Relaxed point defects in WAlB (Cmcm)

Each is one defect in a periodic cell, named by the atoms that it adds and removes. Nearby atoms may have rearranged, and its site needn't be the most stable one. Unless it was free, the lattice is the bulk crystal's, which may come from another functional.

One Al vacancy (Al23B24W24), relaxed in r2SCAN:
71
Lattice="-9.6092 0 0 4.8046 6.9582 6.2099 -4.8046 6.9582 -6.2099" pbc="T T T"
B -11.218 7.422 -5.434
B -8 7.422 -5.434
B -4.805 7.489 -5.434
B -11.218 6.472 -3.875
B -8 6.472 -3.875
B -4.805 6.461 -3.887
W -9.609 8.206 -3.889
W -6.4 8.175 -3.885
W -3.209 8.175 -3.885
Al -11.265 9.771 -2.391
Al -7.953 9.771 -2.391
Al -9.609 2.758 -2.314
Al -6.461 2.813 -2.267
Al -3.149 2.813 -2.267
W -9.609 5.722 -2.313
W -6.421 5.69 -2.303
W -3.188 5.69 -2.303
B -11.216 7.448 -2.332
B -8.002 7.448 -2.332
B -4.805 7.413 -2.333
Al -4.805 9.716 -2.344
W -8.014 1.217 -0.773
W -4.805 1.248 -0.769
W -1.595 1.217 -0.773
B -8.007 6.499 -0.778
B -4.805 6.476 -0.772
B -1.602 6.499 -0.778
W -6.403 8.219 -0.781
W -3.206 8.219 -0.781
W -9.609 8.26 -0.8
Al -9.609 11.113 -0.818
Al -6.394 11.136 -0.79
Al -3.216 11.136 -0.79
Al -4.805 4.175 -0.749
Al -8.174 4.108 -0.62
Al -1.435 4.108 -0.62
Al -6.432 2.763 0.776
Al -3.177 2.763 0.776
W -6.417 5.721 0.776
W -3.192 5.721 0.776
W 0 5.85 0.776
B -4.805 7.441 0.776
B -7.999 7.493 0.776
B -1.61 7.493 0.776
Al -4.805 9.743 0.776
Al -8.006 9.769 0.776
Al -1.603 9.769 0.776
W -8.013 12.643 0.776
W -1.596 12.643 0.776
W -4.805 12.661 0.776
Al -1.435 4.108 2.172
Al 1.435 4.108 2.172
Al -4.805 4.175 2.302
B -4.805 6.476 2.324
B -1.602 6.499 2.33
B 1.602 6.499 2.33
W -6.403 8.219 2.333
W -3.206 8.219 2.333
Al -6.394 11.136 2.342
Al -3.216 11.136 2.342
W 0 8.26 2.353
Al 0 11.113 2.37
W -6.421 5.69 3.855
W -3.188 5.69 3.855
W 0 5.722 3.865
B -4.805 7.413 3.886
B -1.607 7.448 3.884
B 1.607 7.448 3.884
B -4.805 6.461 5.44
B -1.609 6.472 5.428
B 1.609 6.472 5.428
